Relaxed point defects in K2Sn2O3 (Pmmn)

Each is one defect in a periodic cell, named by the atoms that it adds and removes. Nearby atoms may have rearranged, and its site needn't be the most stable one. Unless it was free, the lattice is the bulk crystal's, which may come from another functional.

O in place of one Sn atom (K16O25Sn15, charge -3, atomic moments summing to 0.7 μB), loosely relaxed in r2SCAN+rVV10:
56
Lattice="0 0 11.5288 -5.9303 -8.3499 5.7644 5.9303 -8.3499 5.7644" pbc="T T T"
K -1.111 -1.723 1.275
Sn -1.437 -4.073 4.259
K 1.468 -6.231 4.452
K -4.303 -6.424 4.706
O -2.901 -4.209 5.63
O 0.052 -4.018 5.679
O 3.091 -8.257 5.927
K -1.763 -6.371 7.068
Sn 1.482 -4.208 7.142
K -1.5 -2.121 7.059
Sn 1.498 -8.255 7.164
O 1.264 -6.223 7.373
O -5.876 -8.373 8.809
O -1.501 -10.435 9.759
O 4.251 -10.412 9.838
Sn -1.501 -12.488 10.062
K 1.503 -10.382 10.084
K -4.455 -10.301 10.069
Sn -1.504 -8.402 10.065
K -4.48 -6.428 10.113
Sn -1.447 -4.126 10.116
Sn 4.539 -8.423 10.165
K 1.497 -6.26 10.186
O 0.023 -12.496 11.386
O -2.964 -12.498 11.494
O -2.979 -8.384 11.5
O -0.017 -8.307 11.458
O -2.968 -4.35 11.469
O 2.935 -8.347 11.563
O 0.006 -4.007 11.578
O 5.85 -8.428 11.773
K -0.829 -14.918 12.845
Sn 1.538 -12.27 12.815
K -1.474 -10.47 12.768
K -1.465 -6.257 12.841
K 4.442 -6.291 12.855
Sn 1.52 -4.186 12.941
Sn -4.387 -8.334 13.015
Sn 1.436 -8.278 12.955
O 1.401 -6.206 13.142
O -4.415 -6.302 13.286
O 1.64 -14.108 13.443
O -1.329 -10.557 15.484
O 4.192 -10.497 15.541
Sn -1.327 -8.466 15.728
Sn 4.187 -8.4 15.688
Sn -1.469 -12.561 15.83
K 1.481 -10.556 15.929
K -4.375 -10.229 16.099
O 5.869 -8.287 16.658
O 0.214 -8.48 17.123
O -2.715 -8.402 17.111
O -0.001 -12.629 17.284
O -2.951 -12.517 17.264
K -1.494 -10.372 18.482
Sn 1.521 -12.636 18.677

K in place of one O atom (K17O23Sn16, charge +1, atomic moments summing to 1.2 μB), loosely relaxed in r2SCAN+rVV10:
56
Lattice="0 0 11.5288 -5.9303 -8.3499 5.7644 5.9303 -8.3499 5.7644" pbc="T T T"
K -4.44 -6.274 4.374
K 1.441 -6.132 4.432
Sn -1.503 -4.18 4.393
O 3.07 -8.056 5.682
O -0.014 -0.075 5.74
O 0.009 -8.304 5.783
O -2.951 -4.333 5.83
O 0.009 -4.108 5.769
K 5.494 -8.539 6.554
K -1.516 -2.143 7.028
Sn 1.579 -8.217 7.114
K -1.191 -6.109 7.16
Sn 1.494 -4.123 7.183
O 1.525 -6.183 7.441
Sn -3.593 -8.161 7.602
O -1.411 -10.382 9.777
O 4.331 -10.499 9.882
Sn -1.492 -12.405 10.082
K -4.441 -10.43 10.143
Sn 4.41 -8.46 10.114
Sn -1.36 -8.345 10.087
Sn -1.469 -4.01 10.114
K 1.462 -10.445 10.224
O -1.326 -1.934 10.241
K 1.469 -6.286 10.263
O -2.975 -8.293 11.36
O -0.003 -12.5 11.506
O -2.973 -12.378 11.517
O 2.962 -8.38 11.545
O 2.913 -4.133 11.51
O 0 -8.389 11.627
O -0.077 -4.233 11.599
K -1.444 -10.38 12.823
Sn -4.394 -8.35 12.847
K -1.48 -6.327 12.835
K 4.425 -6.262 12.781
K -1.652 -14.283 12.912
Sn 1.442 -12.757 12.936
O 1.149 -14.83 12.997
Sn 1.508 -8.325 13.007
Sn 1.471 -4.242 12.959
K -1.776 -2.564 13.026
O -4.483 -6.327 13.148
O 1.528 -6.28 13.215
Sn 4.055 -8.377 15.414
O -1.444 -10.418 15.637
Sn -1.553 -12.453 15.852
K 1.373 -10.503 15.933
K -4.397 -10.432 15.943
Sn -1.458 -8.375 15.859
K 1.4 -14.62 15.963
O 2.885 -12.591 17.183
O -3.061 -8.361 17.162
O -0.059 -12.595 17.25
K -1.348 -10.515 18.57
Sn 1.423 -12.668 18.651

K in place of one O atom (K17O23Sn16, charge +3), loosely relaxed in r2SCAN+rVV10:
56
Lattice="0 0 11.5288 -5.9303 -8.3499 5.7644 5.9303 -8.3499 5.7644" pbc="T T T"
K -4.243 -6.14 4.343
K 1.345 -6.102 4.432
Sn -1.486 -4.111 4.359
K 1.456 -2.14 4.491
O 3.083 -8.148 5.664
K 5.892 -8.366 5.834
O -0.008 -8.343 5.768
O -2.937 -4.235 5.82
O 0.014 -4.126 5.761
O -0.009 -0.015 5.764
K -1.457 -2.14 7.009
Sn 1.536 -8.254 7.117
K -1.276 -6.103 7.11
K 4.293 -6.078 7.239
Sn 1.496 -4.186 7.181
O -4.446 -6.455 7.394
O 1.473 -6.237 7.429
Sn -3.646 -8.267 7.79
O -1.394 -10.479 9.864
O 4.379 -10.437 9.884
Sn -1.485 -12.527 10.116
Sn -1.485 -8.477 10.144
Sn 4.439 -8.408 10.118
Sn -1.492 -4.012 10.114
K 1.483 -10.459 10.216
K 1.445 -6.224 10.212
O 0.017 -12.742 11.512
O -2.947 -12.487 11.546
O -2.986 -8.367 11.489
O 2.926 -4.181 11.525
O -0.011 -8.353 11.552
O 2.965 -8.321 11.554
O -0.043 -3.96 11.561
Sn 1.479 -12.703 12.946
K -1.464 -10.464 12.859
Sn -4.452 -8.309 12.935
Sn 1.488 -8.213 12.927
K -1.501 -6.252 12.854
Sn 1.464 -4.16 12.952
O -4.428 -6.281 13.179
O 1.4 -6.21 13.2
Sn 3.669 -8.43 15.277
O -1.481 -10.451 15.638
O 4.41 -10.259 15.689
K -4.328 -10.591 15.832
Sn -1.522 -12.499 15.888
Sn -1.545 -8.434 15.939
K 1.272 -10.596 15.956
K 1.426 -14.572 16.05
O 2.919 -12.501 17.237
O -0.032 -12.574 17.298
O -3.094 -8.527 17.39
K -1.476 -14.561 18.563
K -1.345 -10.593 18.632
Sn 1.465 -12.61 18.7
K 4.186 -10.6 18.728

K in place of one O atom (K17O23Sn16, charge -1), loosely relaxed in r2SCAN+rVV10:
56
Lattice="0 0 11.5288 -5.9303 -8.3499 5.7644 5.9303 -8.3499 5.7644" pbc="T T T"
K 1.47 -6.259 4.327
Sn -1.561 -4.138 4.379
K 1.472 -2.132 4.437
O -3.018 -4.335 5.819
O -0.044 -4.182 5.773
O 2.951 -4.18 5.754
O -0.016 -0.03 5.806
O -3.002 -8.178 5.856
Sn -4.44 -9.185 7.085
Sn 1.49 -8.307 7.122
Sn 1.467 -4.238 7.149
K -1.334 -6.265 7.15
K 4.257 -6.275 7.156
O 1.469 -6.275 7.416
O -1.418 -10.476 9.883
O 4.378 -10.449 9.886
K 1.484 -10.243 9.934
O -1.413 -2.08 9.882
K 1.477 -2.261 9.987
Sn -1.52 -8.421 10.07
Sn 4.457 -8.398 10.111
Sn -1.513 -4.127 10.119
Sn -1.431 -12.506 10.166
K 1.473 -6.253 10.267
O -0.016 -8.274 11.448
O -2.954 -8.39 11.547
O 2.974 -8.302 11.514
O -0.026 -4.2 11.528
O 2.974 -4.237 11.471
O -0.006 -16.554 11.659
O -0.019 -12.685 11.671
Sn 1.482 -11.666 12.812
K -1.529 -10.386 12.842
K 1.453 -14.601 12.883
K 4.484 -10.384 12.854
Sn -4.437 -8.313 12.944
Sn 1.452 -8.341 12.931
K -1.399 -6.265 12.87
K 4.353 -6.269 12.873
Sn 1.504 -4.186 12.942
O -4.431 -6.267 13.124
O 1.467 -6.264 13.105
O -1.558 -10.419 15.651
Sn -1.461 -12.471 15.857
Sn -1.569 -8.382 15.915
Sn 4.53 -8.392 15.908
K 1.477 -10.4 15.954
K 1.479 -14.616 16.118
O 2.958 -8.321 17.229
O -0.02 -12.503 17.332
O 2.962 -12.473 17.337
O -0.032 -8.346 17.287
K -1.44 -10.509 18.61
K 4.407 -10.484 18.613
Sn 1.476 -12.568 18.724
K 1.475 -14.611 21.522

K in place of one O atom (K17O23Sn16, charge +2, atomic moments summing to 0.6 μB), loosely relaxed in r2SCAN+rVV10:
56
Lattice="0 0 11.5288 -5.9303 -8.3499 5.7644 5.9303 -8.3499 5.7644" pbc="T T T"
K -4.283 -6.149 4.34
K 1.358 -6.124 4.449
Sn -1.494 -4.117 4.374
K 1.457 -2.122 4.469
O 3.098 -8.187 5.729
K 5.881 -8.389 5.841
O -0.009 -8.344 5.77
O -2.943 -4.262 5.831
O 0.012 -4.129 5.769
K -1.459 -2.139 7.034
Sn 1.532 -8.266 7.134
K -1.269 -6.116 7.122
K 4.304 -6.091 7.215
Sn 1.5 -4.19 7.183
O -4.594 -6.467 7.316
O 1.481 -6.24 7.436
Sn -3.673 -8.256 7.749
O -1.421 -10.46 9.832
O 4.366 -10.442 9.909
Sn -1.493 -12.502 10.099
Sn -1.452 -8.438 10.09
Sn -1.476 -3.979 10.12
K 1.465 -10.451 10.239
Sn 4.404 -8.408 10.153
K 1.451 -6.259 10.243
O -2.987 -8.33 11.421
O 0.014 -12.65 11.496
O -2.954 -12.487 11.539
O -0.009 -8.356 11.549
O 5.92 -8.357 11.531
O 2.935 -4.197 11.521
O 2.968 -8.363 11.625
O -0.038 -4.039 11.577
K -1.469 -10.436 12.827
K -1.484 -6.256 12.832
Sn 1.456 -12.729 12.946
Sn -4.417 -8.306 12.9
Sn 1.453 -8.257 12.98
Sn 1.479 -4.191 12.963
O -4.4 -6.273 13.159
O 1.414 -6.235 13.227
Sn 3.697 -8.425 15.309
O -1.488 -10.452 15.633
O 4.552 -10.239 15.754
Sn -1.517 -12.5 15.88
K -4.33 -10.581 15.853
K 1.27 -10.576 15.949
Sn -1.543 -8.424 15.925
K 1.434 -14.566 16.025
O 2.921 -12.462 17.234
O -0.029 -12.57 17.294
O -3.119 -8.492 17.316
K -1.472 -14.575 18.581
K -1.365 -10.569 18.613
Sn 1.47 -12.601 18.694
K 4.226 -10.599 18.745

K in place of one Sn atom (K17O24Sn15, charge -1), loosely relaxed in r2SCAN+rVV10:
56
Lattice="0 0 11.5288 -5.9303 -8.3499 5.7644 5.9303 -8.3499 5.7644" pbc="T T T"
O -1.389 -2.069 4.038
Sn -1.471 -4.115 4.331
K 1.481 -6.286 4.457
K 1.487 -2.154 4.547
K -4.44 -6.436 4.715
O 0.013 -4.176 5.764
O 2.965 -4.177 5.77
K -1.625 -6.313 7.047
K -1.481 -2.087 7.059
Sn 1.49 -8.305 7.177
Sn 1.488 -4.259 7.202
O 1.487 -6.275 7.463
K -4.46 -8.509 7.564
O -1.557 -10.423 9.807
Sn -1.486 -12.47 10.1
Sn -1.494 -8.392 10.089
Sn 4.457 -8.391 10.098
Sn -1.488 -4.148 10.107
K 1.485 -10.432 10.178
K 1.486 -6.228 10.212
O -0.004 -12.459 11.485
O 2.98 -12.467 11.478
O -5.91 -8.329 11.509
O -2.986 -8.324 11.492
O -0.001 -8.311 11.486
O 2.971 -8.34 11.503
O -0.003 -4.126 11.537
O -2.958 -4.202 11.555
K -1.334 -14.664 12.807
K -1.472 -10.431 12.822
Sn 1.492 -12.429 12.944
Sn 1.479 -8.261 12.935
K -1.472 -6.257 12.881
Sn 1.49 -4.18 12.931
Sn -4.436 -8.289 12.952
O 1.471 -6.209 13.165
O -4.442 -6.272 13.266
O 1.496 -14.353 13.376
O -1.366 -10.502 15.533
O 4.333 -10.502 15.535
Sn -1.424 -8.437 15.814
Sn 4.376 -8.432 15.799
Sn -1.472 -12.501 15.87
K 1.482 -10.439 15.941
K 1.487 -14.537 16.012
K -4.447 -10.322 16.009
O -2.834 -8.449 17.191
O 5.802 -8.44 17.16
O 0.002 -12.554 17.319
O -2.957 -12.497 17.294
O 0.045 -8.368 17.279
O 2.919 -8.355 17.268
K -1.43 -10.426 18.531
K 4.402 -10.415 18.522
K -1.48 -14.61 18.643
Sn 1.489 -12.592 18.74

Sn in place of one O atom (K16O23Sn17, charge +2), loosely relaxed in r2SCAN+rVV10:
56
Lattice="0 0 11.5288 -5.9303 -8.3499 5.7644 5.9303 -8.3499 5.7644" pbc="T T T"
K -4.298 -6.175 4.387
K 1.349 -6.099 4.432
Sn -1.489 -4.159 4.423
K 1.454 -2.137 4.484
O -2.937 -8.418 5.824
O 3.3 -8.2 5.765
O 0.002 -4.185 5.827
O -2.938 -4.26 5.851
K -1.466 -2.146 7.021
Sn 1.624 -8.298 7.141
K -1.346 -6.225 7.138
Sn 1.512 -4.234 7.207
O 1.53 -6.289 7.429
Sn -4.021 -8.326 7.547
O -1.459 -10.466 9.815
O 4.405 -10.473 9.98
Sn -1.561 -8.436 10.036
Sn -1.486 -12.5 10.116
Sn 4.409 -8.43 10.146
Sn -1.456 -3.955 10.121
K 1.451 -10.45 10.208
K 1.474 -6.251 10.208
O -0.028 -8.282 11.378
O -2.961 -12.496 11.545
O 0.017 -12.543 11.52
O -2.981 -8.378 11.496
O 5.905 -8.349 11.545
O -0.013 -4.128 11.528
O 2.944 -8.358 11.578
K -1.46 -10.411 12.803
K -1.496 -6.289 12.82
Sn -4.446 -8.306 12.93
Sn 1.38 -8.29 12.885
Sn 1.487 -4.218 12.943
K -1.53 -14.386 13.025
Sn 1.468 -12.656 12.964
O 1.359 -14.722 13.138
K -1.664 -2.452 13.131
O -4.416 -6.27 13.154
O 1.438 -6.26 13.192
Sn 3.764 -8.253 15.186
O -1.437 -10.417 15.618
K -4.217 -10.547 15.847
Sn -1.481 -12.458 15.875
K 1.351 -10.541 15.913
O 4.649 -10.142 15.902
Sn -1.438 -8.389 15.905
K 1.465 -14.591 16.014
O 2.956 -12.492 17.231
Sn 5.511 -8.555 17.154
O 0.171 -8.362 17.221
O -2.964 -12.507 17.289
O 0.007 -12.533 17.277
K -1.468 -14.532 18.489
K -1.36 -10.506 18.606
Sn 1.481 -12.599 18.691

Sn in place of one O atom (K16O23Sn17, charge +4), loosely relaxed in r2SCAN+rVV10:
56
Lattice="0 0 11.5288 -5.9303 -8.3499 5.7644 5.9303 -8.3499 5.7644" pbc="T T T"
Sn -1.656 -4.084 4.319
K 1.357 -6.233 4.377
K -4.451 -6.304 4.477
O 2.772 -4.04 5.564
O 2.94 -8.265 5.709
O -0.187 -4.202 5.683
K 3.905 -5.951 6.82
Sn 1.303 -4.155 7.033
Sn -4.128 -9.274 7.067
Sn 1.452 -8.236 7.137
K -1.522 -6.301 7.055
O 1.331 -6.193 7.307
O -1.498 -10.344 9.75
O 4.388 -10.391 9.856
K 1.613 -2.296 9.859
Sn -1.572 -12.355 10.018
K 1.436 -6.217 10.034
O -1.329 -1.981 9.974
K 1.432 -10.311 10.093
Sn -1.492 -8.332 10.108
Sn -1.462 -4.025 10.143
K -4.485 -10.383 10.244
Sn 4.586 -8.437 10.2
K -4.103 -6.129 10.558
O 2.964 -8.093 11.271
O 0.097 -4.2 11.432
O -2.958 -8.346 11.537
O 0.026 -8.319 11.511
O -0.154 -12.46 11.568
O 2.816 -12.516 11.574
O -2.838 -4.094 11.66
O -0.017 -16.658 12.092
Sn 1.631 -4.214 12.709
K -1.576 -10.37 12.767
Sn 1.577 -8.18 12.805
Sn 1.329 -12.336 12.907
K 4.443 -10.416 12.919
K -1.386 -6.23 12.902
Sn -4.358 -8.274 13.025
O 1.566 -6.165 13.234
O -4.341 -6.239 13.279
Sn 0.342 -15.489 13.863
O -1.334 -10.531 15.492
Sn -1.248 -12.539 15.833
Sn -1.425 -8.514 15.803
K 1.585 -10.378 15.968
Sn 4.572 -8.34 16.051
O -2.829 -12.65 17.113
O -3.034 -8.532 17.125
O 0.156 -12.549 17.297
O -0.036 -8.416 17.283
O -0.006 -16.684 17.443
K -1.156 -10.553 18.561
K -1.382 -14.586 18.702
K 4.352 -10.456 18.674
Sn 1.577 -12.562 18.801

Sn in place of one O atom (K16O23Sn17, charge -2), loosely relaxed in r2SCAN+rVV10:
56
Lattice="0 0 11.5288 -5.9303 -8.3499 5.7644 5.9303 -8.3499 5.7644" pbc="T T T"
O -1.335 -1.947 3.999
Sn -1.416 -3.995 4.179
K 1.48 -6.269 4.383
O -0.012 -4.155 5.693
K -1.4 -6.282 6.929
Sn -4.445 -8.66 6.96
K 4.29 -6.239 6.954
Sn 1.482 -8.317 7.1
Sn 1.454 -4.215 7.113
O 1.459 -6.267 7.33
O -1.645 -10.315 9.752
Sn -1.603 -12.36 9.943
K 1.466 -10.239 10.055
K 1.525 -2.271 10.107
K -4.47 -10.287 10.163
Sn -1.565 -8.295 10.164
Sn 4.491 -8.276 10.181
Sn -1.53 -4.24 10.183
K 1.482 -14.611 10.332
K 1.468 -6.245 10.267
K -4.425 -6.286 10.942
O -0.004 -12.383 11.152
O 2.963 -12.375 11.218
O 0.038 -0.214 11.192
O -2.977 -12.483 11.49
O -0.012 -8.343 11.541
O 2.939 -8.378 11.553
O 0.025 -4.092 11.553
O -2.958 -8.389 11.725
O 5.893 -8.36 11.745
O -2.929 -4.182 11.741
Sn 1.442 -12.133 12.645
K -1.487 -10.472 12.772
K 4.412 -10.475 12.77
K -1.45 -2.057 12.777
K -1.406 -6.269 12.944
Sn 1.463 -8.346 12.988
K 4.35 -6.273 12.953
Sn 1.47 -4.193 13.024
Sn -4.45 -8.343 13.158
O 1.462 -6.267 13.203
O -4.439 -6.272 13.507
Sn 1.43 -14.55 13.812
O -1.379 -10.58 15.532
O 4.241 -10.573 15.513
Sn -1.416 -8.531 15.719
Sn 4.371 -8.529 15.73
K 1.469 -10.618 15.891
Sn -1.44 -12.611 15.955
O -2.917 -8.452 17.057
O 0.039 -8.403 17.185
O 2.999 -8.376 17.268
O -2.961 -12.5 17.376
O -0.012 -12.525 17.485
K -1.497 -10.41 18.54
Sn 1.488 -12.55 18.913

Sn in place of one O atom (K16O23Sn17, charge +1, atomic moments summing to 0.6 μB), loosely relaxed in r2SCAN+rVV10:
56
Lattice="0 0 11.5288 -5.9303 -8.3499 5.7644 5.9303 -8.3499 5.7644" pbc="T T T"
K 1.216 -6.17 4.43
K -4.229 -5.958 4.391
Sn -1.513 -4.044 4.39
K 1.493 -2.109 4.475
O 2.952 -4.298 5.658
O -0.079 -8.336 5.754
O 2.879 -8.333 5.817
O -0.009 -4.134 5.769
K 4.414 -6.273 7.111
K -1.47 -6.179 7.115
Sn 1.523 -4.266 7.113
K -1.426 -2.063 7.095
K 4.308 -10.453 7.217
Sn 1.371 -8.3 7.201
O -4.439 -6.268 7.436
O 1.385 -6.275 7.442
Sn -4.147 -8.299 7.504
O -1.492 -10.465 9.835
O 4.467 -10.377 9.91
K 1.814 -2.58 9.929
Sn -1.442 -12.505 10.083
Sn -1.519 -8.429 10.055
Sn -1.467 -3.932 10.119
O -1.273 -1.8 10.128
K 1.46 -10.395 10.219
Sn 4.438 -8.353 10.205
K 1.473 -6.333 10.213
K -4.386 -6.244 10.284
Sn 0.18 -0.262 10.913
O -0.001 -8.345 11.437
O 0.054 -4.199 11.431
O 0.009 -12.52 11.546
O -2.952 -8.365 11.508
O 3.039 -4.34 11.527
O 2.985 -12.423 11.629
O 2.97 -8.366 11.636
K -1.466 -10.451 12.798
K -1.458 -6.268 12.814
Sn 1.503 -4.255 12.903
Sn 1.458 -12.565 12.997
Sn -4.386 -8.304 12.977
Sn 1.405 -8.312 12.955
O -4.32 -6.258 13.196
O 1.376 -6.273 13.226
Sn 3.686 -8.251 15.493
O -1.461 -10.503 15.659
Sn -1.382 -12.567 15.892
Sn -1.549 -8.445 15.86
K 1.305 -10.489 15.995
O 0.055 -12.549 17.338
O 3.006 -12.426 17.295
O -3.046 -8.323 17.27
O 0.004 -16.656 17.372
K -1.424 -14.599 18.645
K -1.458 -10.518 18.599
Sn 1.541 -12.575 18.743

Sn in place of one O atom (K16O23Sn17, charge +3, atomic moments summing to 0.7 μB), loosely relaxed in r2SCAN+rVV10:
56
Lattice="0 0 11.5288 -5.9303 -8.3499 5.7644 5.9303 -8.3499 5.7644" pbc="T T T"
Sn -1.653 -4.103 4.326
K 1.373 -6.23 4.374
K 1.431 -2.044 4.427
O 2.775 -4.02 5.586
O 2.958 -8.254 5.716
O -0.179 -4.187 5.696
K 3.919 -5.93 6.847
Sn -4.07 -9.228 7.007
K -1.508 -6.292 7.064
Sn 1.309 -4.144 7.052
Sn 1.48 -8.231 7.154
O 1.344 -6.187 7.327
O -1.513 -10.358 9.732
O 4.372 -10.411 9.851
K 1.622 -2.303 9.898
Sn -1.588 -12.367 10.009
O -1.311 -1.979 9.986
K 1.421 -10.344 10.098
Sn 4.548 -8.438 10.148
Sn -1.51 -8.347 10.086
K 1.446 -6.21 10.093
K 1.468 -14.628 10.208
Sn -1.436 -4.03 10.163
K -4.11 -6.109 10.551
O 2.967 -8.137 11.299
O -0.147 -12.455 11.537
O -2.967 -8.354 11.527
O 0.005 -8.337 11.48
O 0.105 -4.172 11.478
O 2.819 -12.542 11.579
O -2.835 -4.08 11.668
O 0.012 -16.614 12.065
K -1.575 -10.375 12.781
Sn 1.543 -8.257 12.803
Sn 1.612 -4.248 12.828
Sn 1.316 -12.392 12.911
K 4.427 -10.405 12.898
K -1.386 -6.243 12.887
Sn -4.392 -8.28 12.99
O 1.527 -6.26 13.2
O -4.355 -6.244 13.252
Sn 0.379 -15.483 13.85
O -1.382 -10.509 15.552
Sn -1.386 -8.482 15.793
Sn -1.307 -12.535 15.854
K 1.584 -10.394 15.975
Sn 4.582 -8.336 16.049
O -3.002 -8.374 17.092
O -2.848 -12.623 17.195
O 0.152 -12.54 17.286
O -0.01 -8.415 17.303
O -0.006 -16.668 17.369
K -1.155 -10.568 18.554
K -1.406 -14.603 18.671
K 4.417 -10.469 18.67
Sn 1.567 -12.556 18.799

Sn in place of one O atom (K16O23Sn17, charge -1, atomic moments summing to 0.6 μB), loosely relaxed in r2SCAN+rVV10:
56
Lattice="0 0 11.5288 -5.9303 -8.3499 5.7644 5.9303 -8.3499 5.7644" pbc="T T T"
O -1.33 -1.943 4.002
Sn -1.418 -3.989 4.167
K 1.465 -6.263 4.374
K -4.441 -6.273 4.554
O -0.035 -4.16 5.688
O 2.923 -4.141 5.713
K -1.436 -6.282 6.907
Sn -4.381 -8.742 6.962
K 4.212 -6.231 6.979
K -1.482 -2.088 7.009
Sn 1.467 -8.309 7.099
Sn 1.426 -4.215 7.107
O 1.418 -6.264 7.345
O -1.575 -10.361 9.784
Sn -1.568 -12.398 9.999
K 1.462 -10.239 10.042
K 1.518 -2.264 10.083
K -4.47 -10.329 10.173
Sn -1.583 -8.347 10.171
Sn 4.484 -8.272 10.174
K 1.472 -6.243 10.234
Sn -1.544 -4.184 10.19
K -4.347 -6.282 10.903
O 2.951 -12.383 11.205
O -0.045 -12.469 11.331
O 0.032 -0.151 11.32
O 2.94 -8.382 11.549
O -0.009 -8.318 11.487
O 0.024 -4.127 11.51
O -2.962 -8.426 11.727
O 5.902 -8.332 11.715
O -2.935 -4.141 11.736
Sn 1.509 -12.086 12.653
K -1.493 -10.488 12.799
K -1.413 -6.267 12.934
K 4.363 -6.27 12.948
Sn 1.452 -8.327 12.962
Sn 1.477 -4.199 12.989
Sn -4.463 -8.338 13.146
O 1.46 -6.262 13.186
O -4.418 -6.27 13.469
Sn 1.264 -14.567 13.768
O -1.353 -10.574 15.531
O 4.308 -10.522 15.539
Sn -1.413 -8.531 15.714
Sn 4.407 -8.486 15.782
Sn -1.438 -12.605 15.935
K 1.477 -10.56 15.91
O -2.906 -8.469 17.072
O 0.035 -8.391 17.176
O -2.958 -12.498 17.347
O 2.987 -8.363 17.269
O 0.001 -12.555 17.451
K -1.447 -10.453 18.543
K 4.465 -10.395 18.565
Sn 1.476 -12.553 18.901
